Relaxed crystal structures

Sr2GaSi (Amm2), relaxed in r2SCAN:
{"group": "Amm2", "cell": {"a": 4.228, "b": 4.719, "c": 11.798}, "sites": [["Sr", "2a", 0, 0, 0], ["Sr", "2b", 0.5, 0, 0.2801], ["Ga", "2a", 0, 0, 0.7005], ["Si", "2b", 0.5, 0, 0.5756]]}
